Relaxed surfaces of EuCu (Pnma)

Miller indices refer to the conventional cell with roughly a = 7.8 Å, b = 4.3 Å, c = 5.9 Å. A slab's termination, or an adsorbate's site, needn't be the most stable one. Unless it was free, the lattice is the bulk crystal's, which may come from another functional.

A (101) slab (12 Cu and 12 Eu atoms, net moment 88.2 μB), relaxed in r2SCAN:
24
Lattice="4.307 0 0 0 9.798 0 0 0 29.0343" pbc="T T F"
Eu 1.077 6.965 7.887
Eu 1.077 2.816 8.841
Cu 3.23 5.175 9.253
Cu 1.077 9.616 9.581
Cu 3.23 0.896 10.075
Cu 1.077 5.432 10.42
Eu 3.23 7.75 10.814
Eu 3.23 3.665 11.872
Eu 1.077 0.622 12.422
Eu 1.077 6.339 13.58
Cu 3.23 8.63 13.922
Cu 1.077 3.367 14.193
Cu 3.23 4.426 14.841
Cu 1.077 8.962 15.112
Eu 3.23 1.455 15.454
Eu 3.23 7.172 16.612
Eu 1.077 4.129 17.163
Eu 1.077 0.044 18.22
Cu 3.23 2.362 18.614
Cu 1.077 6.897 18.959
Cu 3.23 7.976 19.453
Cu 1.077 2.619 19.782
Eu 3.23 4.978 20.193
Eu 3.23 0.828 21.147

A (210) slab (16 Cu and 16 Eu atoms, net moment 117.6 μB), relaxed in r2SCAN:
32
Lattice="5.8714 0 0 0 11.6503 0 0 0 25.2694" pbc="T T F"
Eu 3.691 2.504 7.967
Cu 5.195 5.167 7.983
Eu 5.116 8.329 7.967
Cu 3.612 10.992 7.983
Eu 0.723 0.141 8.651
Eu 2.213 5.966 8.651
Cu 0.623 3.274 8.869
Cu 2.313 9.099 8.869
Cu 5.278 2.007 10.62
Cu 3.529 7.833 10.62
Eu 5.152 5.15 10.887
Eu 3.655 10.975 10.887
Eu 2.225 2.795 11.465
Eu 0.711 8.62 11.465
Cu 0.582 0.113 11.741
Cu 2.354 5.938 11.741
Cu 3.518 4.625 13.528
Cu 5.289 10.45 13.528
Eu 5.161 1.943 13.805
Eu 3.646 7.768 13.805
Eu 0.719 5.413 14.383
Eu 2.217 11.238 14.383
Cu 2.342 2.73 14.649
Cu 0.594 8.555 14.649
Cu 3.559 1.463 16.4
Cu 5.248 7.289 16.4
Eu 3.658 4.597 16.619
Eu 5.149 10.422 16.619
Eu 0.756 2.234 17.303
Cu 0.676 5.396 17.286
Eu 2.18 8.059 17.303
Cu 2.26 11.221 17.286

A (211) slab (16 Cu and 16 Eu atoms, net moment 117.9 μB), relaxed in r2SCAN:
32
Lattice="7.2817 0 0 -2.1867 10.4771 0 0 0 24.6704" pbc="T T F"
Eu 7.154 0.136 7.76
Cu 1.097 2.971 8.139
Eu 3.686 4.863 8.36
Cu 0.001 8.708 8.433
Eu 3.49 1.056 8.589
Cu 5.13 7.664 8.777
Cu 6.102 2.754 8.991
Eu 0.025 5.665 9.159
Eu 2.505 8.36 10.274
Cu 5.824 0.781 10.461
Cu 4.746 6.341 10.776
Eu 1.118 2.554 11.031
Eu -1.139 9.225 11.09
Cu 2.514 5.34 11.236
Cu 3.617 0.465 11.589
Eu 4.773 3.378 11.731
Eu -0.039 6.065 12.939
Cu 1.117 8.978 13.081
Cu 2.22 4.103 13.435
Eu 5.873 0.218 13.581
Eu 3.616 6.889 13.639
Cu -0.012 3.102 13.894
Cu -1.09 8.662 14.209
Eu 2.229 1.083 14.396
Eu 4.71 3.778 15.511
Cu -1.368 6.69 15.68
Cu 6.885 1.779 15.893
Eu 1.244 8.388 16.082
Cu 4.733 0.735 16.237
Eu 1.048 4.58 16.31
Cu 3.638 6.473 16.532
Eu 4.862 9.308 16.91

A (102) slab (16 Cu and 16 Eu atoms, net moment 117.6 μB), relaxed in r2SCAN:
32
Lattice="4.307 0 0 0 16.7508 0 0 0 25.2023" pbc="T T F"
Cu 1.077 0.984 8.1
Cu 1.077 5.322 8.219
Eu 1.077 8.292 8.305
Eu 1.077 12.291 8.271
Eu 3.23 3.121 8.49
Eu 3.23 15.652 8.611
Cu 3.23 6.142 9.019
Cu 3.23 10.353 9.308
Cu 1.077 10.355 10.523
Cu 1.077 14.702 10.629
Eu 1.077 1.02 11.014
Eu 1.077 5.179 11.065
Eu 3.23 12.53 11.376
Eu 3.23 8.281 11.498
Cu 3.23 15.563 11.596
Cu 3.23 3.1 11.948
Cu 1.077 3.074 13.254
Cu 1.077 7.361 13.607
Eu 1.077 14.644 13.704
Eu 1.077 10.395 13.826
Eu 3.23 0.995 14.138
Eu 3.23 5.154 14.189
Cu 3.23 8.223 14.573
Cu 3.23 12.569 14.68
Cu 1.077 12.572 15.894
Cu 1.077 0.032 16.184
Eu 1.077 7.272 16.591
Eu 1.077 3.053 16.712
Eu 3.23 10.634 16.932
Eu 3.23 14.633 16.897
Cu 3.23 0.852 16.983
Cu 3.23 5.19 17.102

A (203) slab (24 Cu and 24 Eu atoms, net moment 175.9 μB), relaxed in r2SCAN with the first 18 atoms held:
48
Lattice="4.307 0 0 0 26.2992 0 0 0 26.0025" pbc="T T F"
Eu 1.077 15.51 11.232
Eu 3.23 18.654 11.268
Eu 1.077 11.331 11.641
Cu 1.077 8.286 11.706
Cu 1.077 3.987 11.875
Cu 3.23 13.518 12.376
Cu 3.23 9.219 12.546
Eu 3.23 6.174 12.61
Eu 3.23 1.995 13.019
Eu 1.077 25.151 12.984
Eu 1.077 20.971 13.392
Cu 1.077 17.926 13.457
Cu 1.077 13.628 13.627
Cu 3.23 23.158 14.127
Cu 3.23 18.859 14.297
Eu 3.23 15.814 14.362
Eu 1.077 8.492 14.735
Eu 3.23 11.635 14.77
Eu 1.077 22.625 7.898
Eu 1.077 18.433 8.129
Cu 1.077 15.425 8.386
Cu 1.077 11.024 8.753
Eu 3.23 13.223 8.904
Cu 3.23 20.623 8.939
Cu 3.23 16.311 9.074
Eu 1.077 5.682 9.488
Eu 3.23 9.012 9.552
Eu 1.077 1.625 9.857
Cu 1.077 24.875 10.044
Cu 1.077 20.675 10.133
Cu 3.23 3.843 10.666
Cu 3.23 25.854 10.732
Eu 3.23 22.848 10.922
Eu 1.077 4.297 15.081
Cu 1.077 1.292 15.271
Cu 1.077 23.303 15.337
Cu 3.23 6.47 15.869
Cu 3.23 2.27 15.958
Eu 3.23 25.52 16.145
Eu 1.077 18.133 16.451
Eu 3.23 21.463 16.515
Cu 1.077 10.834 16.929
Cu 1.077 6.522 17.063
Eu 1.077 13.922 17.098
Cu 3.23 16.121 17.25
Cu 3.23 11.72 17.616
Eu 3.23 8.712 17.873
Eu 3.23 4.521 18.105

A (111) slab (16 Cu and 16 Eu atoms, net moment 118.1 μB), relaxed in r2SCAN:
32
Lattice="7.2817 0 0 2.5475 8.5784 0 0 0 27.3923" pbc="T T F"
Cu 7.214 5.257 7.853
Eu 5.883 2.554 8.301
Cu 3.323 0.758 8.646
Eu 2.203 3.572 8.85
Eu 4.683 6.529 8.99
Cu 1.036 0.789 9.54
Eu 8.284 7.536 9.586
Cu 6.925 4.76 10.167
Cu 4.688 3.928 10.856
Eu 3.331 1.155 11.523
Cu 3.293 7.919 11.52
Eu 6.97 2.194 11.949
Eu 2.125 5.114 12.268
Eu 5.761 6.134 12.701
Cu 8.371 7.939 12.678
Cu 4.386 3.376 13.29
Cu 2.174 2.534 14.102
Cu 8.018 6.549 14.715
Eu 3.347 8.355 14.691
Eu 4.435 0.796 15.125
Eu 6.872 3.715 15.443
Eu 3.229 4.755 15.869
Cu 5.814 6.569 15.872
Cu 1.872 1.982 16.536
Cu 6.917 1.15 17.225
Eu 8.106 6.952 17.806
Cu 5.524 5.121 17.852
Eu 4.425 7.959 18.403
Eu 4.357 2.337 18.542
Cu 3.238 5.152 18.747
Eu 7.959 3.356 19.091
Cu 6.628 0.653 19.539

A (112) slab (20 Cu and 20 Eu atoms, net moment 147.4 μB), relaxed in r2SCAN:
40
Lattice="8.9487 0 0 -4.1459 9.5648 0 0 0 25.582" pbc="T T F"
Eu 1.809 8.36 7.729
Eu 0.635 0.968 7.783
Cu -0.398 6.289 8.24
Cu 5.149 3.619 8.325
Cu 6.589 1.685 8.354
Eu 5.463 6.718 8.475
Cu -1.15 8.571 8.477
Eu 2.142 4.531 8.575
Eu 4.029 1.497 10.024
Eu -1.36 3.936 10.039
Cu -2.564 9.223 10.318
Cu 4.49 4.631 10.434
Cu 3.038 6.705 10.482
Cu 1.051 2.092 10.623
Eu 7.561 0.211 10.869
Eu -0.012 7.365 10.939
Eu 2.041 4.53 12.403
Eu 5.451 6.891 12.364
Cu -0.377 2.67 12.595
Cu 2.427 7.612 12.743
Cu 5.106 0.081 12.839
Cu -1.039 5.023 12.987
Eu 2.082 0.802 13.218
Eu 5.492 3.163 13.179
Eu 7.545 0.328 14.643
Eu -0.029 7.482 14.713
Cu 6.482 5.601 14.959
Cu 4.495 0.988 15.1
Cu 3.042 3.062 15.148
Cu -2.998 8.035 15.264
Eu -0.056 3.757 15.543
Eu 3.504 6.196 15.558
Eu 5.391 3.163 17.007
Eu 2.07 0.975 17.108
Cu 4.537 8.687 17.105
Cu 0.943 6.008 17.228
Cu 7.931 1.404 17.342
Cu 2.383 4.074 17.257
Eu -2.051 6.725 17.799
Eu 1.578 8.898 17.853

A (010) slab (12 Cu and 12 Eu atoms, net moment 88.2 μB), relaxed in r2SCAN:
24
Lattice="5.8714 0 0 0 7.844 0 0 0 26.2274" pbc="T T F"
Eu 0.665 1.438 7.683
Eu 2.271 5.36 7.683
Cu 3.585 0.301 7.928
Cu 5.222 4.223 7.928
Eu 3.657 2.532 9.902
Cu 0.656 3.693 9.869
Eu 5.15 6.454 9.902
Cu 2.28 7.615 9.869
Cu 3.495 0.224 12.03
Eu 0.698 1.392 12.035
Cu 5.312 4.146 12.03
Eu 2.238 5.314 12.035
Eu 3.634 2.53 14.193
Cu 0.559 3.698 14.197
Eu 5.173 6.452 14.193
Cu 2.377 7.62 14.197
Eu 0.721 1.39 16.325
Eu 2.214 5.312 16.325
Cu 3.591 0.229 16.359
Cu 5.216 4.151 16.359
Cu 0.65 3.621 18.299
Cu 2.286 7.543 18.299
Eu 3.601 2.484 18.545
Eu 5.206 6.406 18.545

A (103) slab (24 Cu and 24 Eu atoms, net moment 176.3 μB), relaxed in r2SCAN:
48
Lattice="4.307 0 0 0 24.2535 0 0 0 26.6828" pbc="T T F"
Eu 1.077 23.011 7.746
Eu 1.077 2.743 8.131
Cu 3.23 20.997 8.449
Cu 1.077 8.179 8.631
Cu 3.23 0.688 8.943
Eu 3.23 6.043 8.892
Eu 3.23 10.268 9.275
Cu 1.077 12.492 9.265
Eu 1.077 15.442 9.679
Eu 1.077 19.513 10.047
Cu 3.23 13.218 10.147
Cu 1.077 0.561 10.152
Cu 1.077 4.865 10.787
Cu 3.23 17.366 10.926
Eu 3.23 22.632 10.881
Eu 3.23 2.622 11.249
Eu 1.077 7.874 11.525
Cu 3.23 5.608 11.85
Eu 1.077 12.017 12.07
Cu 1.077 17.236 12.11
Cu 3.23 9.834 12.695
Cu 1.077 21.483 12.815
Eu 3.23 15.063 12.85
Eu 3.23 19.245 13.259
Eu 1.077 0.241 13.424
Eu 1.077 4.423 13.833
Cu 3.23 22.256 13.868
Cu 1.077 9.651 13.988
Cu 3.23 2.249 14.572
Eu 3.23 7.468 14.613
Cu 1.077 13.878 14.833
Eu 3.23 11.612 15.158
Eu 1.077 16.864 15.433
Cu 1.077 2.12 15.757
Eu 1.077 21.107 15.802
Cu 3.23 14.62 15.896
Cu 1.077 6.267 16.536
Cu 3.23 18.925 16.53
Eu 3.23 24.226 16.636
Eu 3.23 4.043 17.004
Cu 3.23 6.993 17.418
Eu 1.077 9.218 17.408
Cu 1.077 18.797 17.739
Eu 1.077 13.442 17.791
Cu 3.23 11.307 18.052
Cu 1.077 22.742 18.234
Eu 3.23 16.742 18.552
Eu 3.23 20.728 18.937

A (301) slab (20 Cu and 20 Eu atoms, net moment 148 μB), relaxed in r2SCAN:
40
Lattice="4.307 0 0 0 19.2817 0 0 0 25.9096" pbc="T T F"
Eu 3.23 2.036 7.848
Cu 3.23 18.365 7.925
Eu 1.077 5.378 8.1
Eu 3.23 12.787 8.311
Cu 1.077 8.503 8.351
Cu 3.23 9.603 8.377
Eu 1.077 16.19 8.37
Cu 1.077 19.244 8.663
Cu 3.23 4.444 10.139
Cu 1.077 13.826 10.306
Eu 3.23 7.456 10.373
Eu 1.077 10.54 10.402
Cu 3.23 15.08 10.382
Eu 3.23 18.417 10.786
Eu 1.077 2.29 10.963
Cu 1.077 5.302 11.098
Eu 3.23 12.822 12.427
Cu 3.23 9.771 12.538
Eu 1.077 15.911 12.634
Cu 1.077 19.222 12.921
Cu 3.23 1.214 12.988
Eu 3.23 4.525 13.276
Cu 1.077 10.665 13.372
Eu 1.077 7.613 13.482
Cu 3.23 15.134 14.812
Eu 3.23 18.146 14.947
Eu 1.077 2.019 15.124
Cu 1.077 5.355 15.528
Eu 3.23 9.895 15.507
Eu 1.077 12.98 15.536
Cu 3.23 6.61 15.603
Cu 1.077 15.991 15.77
Cu 3.23 1.191 17.247
Eu 3.23 4.246 17.539
Cu 1.077 10.832 17.533
Eu 1.077 7.649 17.598
Cu 3.23 11.933 17.559
Eu 3.23 15.058 17.81
Cu 1.077 2.071 17.984
Eu 1.077 18.4 18.062

A (203) slab (24 Cu and 24 Eu atoms, net moment 176.4 μB), relaxed in r2SCAN with the first 20 atoms held:
48
Lattice="4.307 0 0 0 26.2992 0 0 0 25.594" pbc="T T F"
Cu 3.23 25.878 10.795
Eu 3.23 22.833 10.859
Eu 1.077 15.51 11.232
Eu 3.23 18.654 11.268
Eu 1.077 11.331 11.641
Cu 1.077 8.286 11.706
Cu 1.077 3.987 11.875
Cu 3.23 13.518 12.376
Cu 3.23 9.219 12.546
Eu 3.23 6.174 12.61
Eu 3.23 1.995 13.019
Eu 1.077 25.151 12.984
Eu 1.077 20.971 13.392
Cu 1.077 17.926 13.457
Cu 1.077 13.628 13.627
Cu 3.23 23.158 14.127
Cu 3.23 18.859 14.297
Eu 3.23 15.814 14.362
Eu 1.077 8.492 14.735
Eu 3.23 11.635 14.77
Eu 1.077 22.295 7.732
Eu 3.23 25.569 7.835
Eu 1.077 18.301 8.13
Cu 1.077 15.327 8.39
Cu 1.077 10.981 8.75
Eu 3.23 13.163 8.917
Cu 3.23 20.483 8.924
Cu 3.23 16.231 9.083
Eu 1.077 5.681 9.451
Eu 3.23 8.992 9.554
Eu 1.077 1.701 9.908
Cu 1.077 24.921 9.896
Cu 1.077 20.598 10.14
Cu 3.23 3.885 10.679
Cu 1.077 1.239 15.171
Cu 1.077 23.283 15.329
Eu 1.077 4.316 15.391
Cu 3.23 2.138 15.865
Cu 3.23 6.579 15.919
Eu 3.23 25.464 16.114
Eu 1.077 18.146 16.444
Eu 3.23 21.447 16.515
Cu 1.077 10.896 16.929
Cu 1.077 6.841 17.045
Eu 1.077 13.973 17.085
Cu 3.23 16.155 17.252
Cu 3.23 11.807 17.614
Eu 3.23 8.844 17.914

A (213) slab (28 Cu and 28 Eu atoms, net moment 206.6 μB), relaxed in r2SCAN:
56
Lattice="10.7029 0 0 -2.2825 11.4245 0 0 0 26.0373" pbc="T T F"
Eu 7.578 2.318 7.805
Eu 3.896 4.157 8.108
Cu 6.855 5.296 8.135
Eu 0.146 8.287 8.141
Cu 1.205 5.46 8.364
Cu 2.965 7.121 8.428
Cu 7.993 7.37 8.587
Eu 7.242 10.378 8.619
Eu 3.431 10.118 9.261
Cu 5.135 1.723 9.646
Eu 2.171 0.595 9.653
Cu 10.088 1.897 9.776
Cu 1.263 3.52 9.791
Eu 9.269 4.942 9.867
Cu 6.275 3.875 9.992
Eu 5.512 6.951 10.217
Eu 1.855 6.407 11.017
Cu 1.078 9.479 11.144
Eu 8.856 8.426 11.345
Cu 7.981 11.406 11.336
Eu 7.512 1.317 11.408
Cu 6.093 9.757 11.385
Cu 4.53 0.241 11.545
Eu 3.791 3.282 11.826
Eu 0.08 2.838 12.617
Cu -0.643 5.905 12.866
Eu 7.124 4.808 13
Cu 4.389 6.148 13.036
Cu 6.212 7.85 13.001
Eu 3.478 9.19 13.037
Cu 0.541 8.094 13.171
Eu -0.182 11.16 13.421
Eu 6.81 10.717 14.211
Cu 8.354 2.333 14.492
Eu 5.371 1.257 14.629
Cu 2.62 2.592 14.701
Cu 4.508 4.242 14.653
Eu 1.745 5.573 14.692
Cu 9.523 4.52 14.893
Eu 8.746 7.591 15.02
Eu 5.09 7.048 15.821
Cu 4.326 10.123 16.046
Eu 1.332 9.057 16.17
Cu -1.365 10.478 16.247
Cu 2.795 0.677 16.261
Cu 7.749 0.851 16.391
Eu 0.01 1.979 16.384
Eu 7.17 3.881 16.777
Eu 3.359 3.62 17.418
Cu 2.608 6.628 17.45
Cu 7.636 6.877 17.609
Cu -1.307 8.538 17.673
Eu -0.248 5.711 17.897
Cu 3.746 8.702 17.902
Eu 6.705 9.841 17.929
Eu 5.306 0.256 18.232
